Relaxed structures from a DFT study of a 3-layer stack of WS2 in AbA BcB AbA stacking; sites lettered from the bottom, anions in capitals

They can include metastable forms, forms that only their symmetry keeps from distorting, and reference structures, such as a clean host or a free molecule. Many lattices were held, and may come from another functional.

A free-standing sheet (6 S and 3 W atoms), relaxed in r2SCAN+rVV10:
9
Lattice="2.7482 -1.5867 0 2.7482 1.5867 0 0 0 30" pbc="T T F"
S 0 0 7.176
W 1.832 0 8.74
S 0 0 10.305
S 1.832 0 13.435
W 3.664 0 15
S 1.832 0 16.565
S 0 0 19.695
W 1.832 0 21.26
S 0 0 22.824

A free-standing sheet (6 S and 3 W atoms), relaxed in rev-vdW-DF2:
9
Lattice="2.7455 -1.5851 0 2.7455 1.5851 0 0 0 30" pbc="T T F"
S 0 0 7.212
W 1.83 0 8.79
S 0 0 10.37
S 1.83 0 13.421
W 3.661 0 15
S 1.83 0 16.579
S 0 0 19.63
W 1.83 0 21.21
S 0 0 22.788

A free-standing sheet (6 S and 3 W atoms), relaxed in LDA:
9
Lattice="2.7114 -1.5654 0 2.7114 1.5654 0 0 0 30" pbc="T T F"
S 0 0 7.366
W 1.808 0 8.931
S 0 0 10.497
S 1.808 0 13.434
W 3.615 0 15
S 1.808 0 16.566
S 0 0 19.503
W 1.808 0 21.069
S 0 0 22.634
